Relaxed structures: Si0.53125Ge0.46875/Si0.46875Ge0.40625Sn0.125 on Ge(001)

Each layer is strained to the substrate's lattice, and an alloy is one quasirandom cell.

A superlattice of the two layers (Ge40Si49Sn7), relaxed in r2SCAN:
96
Lattice="7.9903 0 0 0 7.9903 0 0 0 33.2511" pbc="T T T"
Ge 0.013 0.044 0.715
Ge 0.046 3.95 0.676
Si 3.956 3.882 0.749
Si 3.987 0.108 0.811
Si 2.007 0.043 2.1
Ge 5.988 0.022 2.137
Si 2.016 3.946 2.087
Ge 5.979 3.97 2.07
Si 2.007 2.001 3.444
Si 1.988 5.984 3.359
Si 6.007 5.975 3.433
Si 5.982 2.013 3.484
Si 0.02 5.96 4.719
Ge 0.012 2.03 4.795
Si 3.983 2.002 4.776
Ge 3.978 5.987 4.76
Si 3.968 0.026 6.102
Si 0.032 4.039 6.12
Si 3.965 3.969 6.106
Ge 0.03 7.944 6.114
Si 2.006 4.002 7.437
Ge 5.987 4.004 7.444
Si 2.032 7.987 7.458
Ge 5.959 7.984 7.467
Ge 1.979 2.006 8.802
Ge 2.046 5.987 8.807
Ge 6.012 2.004 8.871
Ge 5.946 5.988 8.876
Si 0.023 2 10.202
Ge 0.021 5.992 10.193
Si 3.974 5.985 10.25
Ge 3.972 2.009 10.255
Ge 0.044 0.026 11.573
Ge 0.033 3.971 11.583
Si 3.964 4.034 11.598
Si 3.954 7.955 11.568
Ge 5.961 7.985 12.903
Si 2.023 4.009 12.955
Ge 5.967 4.003 12.957
Si 2.031 7.977 12.954
Si 2.046 1.999 14.23
Si 5.951 1.971 14.266
Si 1.977 5.992 14.3
Si 6.019 6.024 14.293
Ge 0.015 1.977 15.54
Si 3.987 1.999 15.596
Ge 4.013 5.991 15.643
Si 7.977 6.017 15.642
Si 4.088 3.944 16.926
Si 7.901 3.973 16.872
Si 0.015 0.031 16.977
Ge 3.968 0.053 17.043
Si 6.042 0.118 18.295
Si 6.017 3.864 18.256
Si 1.933 0.038 18.402
Sn 1.978 3.979 18.374
Sn 6.088 5.978 19.664
Ge 6.031 1.994 19.793
Ge 1.887 6.118 19.813
Ge 1.965 1.896 19.912
Ge 4.016 1.965 21.273
Si 7.974 2.004 21.251
Sn 3.946 6.027 21.309
Ge 0.036 5.992 21.354
Si 0.008 3.935 22.626
Ge 7.976 0.071 22.699
Ge 4.008 0.089 22.838
Ge 3.987 3.909 22.751
Si 1.958 0.019 24.111
Si 6.033 0.033 24.118
Ge 1.927 3.969 24.081
Ge 6.061 3.958 24.084
Si 1.863 6.01 25.406
Si 6.119 6.03 25.377
Ge 1.998 1.973 25.503
Si 5.998 1.956 25.479
Si 4.027 1.99 26.82
Sn 4.011 5.988 26.824
Si 7.963 6.023 26.846
Ge 7.961 1.975 26.855
Si 7.891 3.997 28.129
Si 7.987 0.013 28.247
Si 4.106 3.849 28.222
Ge 3.979 0.13 28.332
Si 6.03 3.86 29.549
Si 6.038 0.114 29.59
Sn 1.973 3.963 29.631
Si 1.935 0.053 29.657
Sn 6.054 5.974 30.962
Ge 6.053 1.991 31.085
Ge 1.919 6.12 31.05
Ge 1.952 1.892 31.187
Ge 4.014 1.968 32.546
Si 7.982 1.979 32.541
Ge 0.059 6.01 32.579
Sn 3.923 6.015 32.631
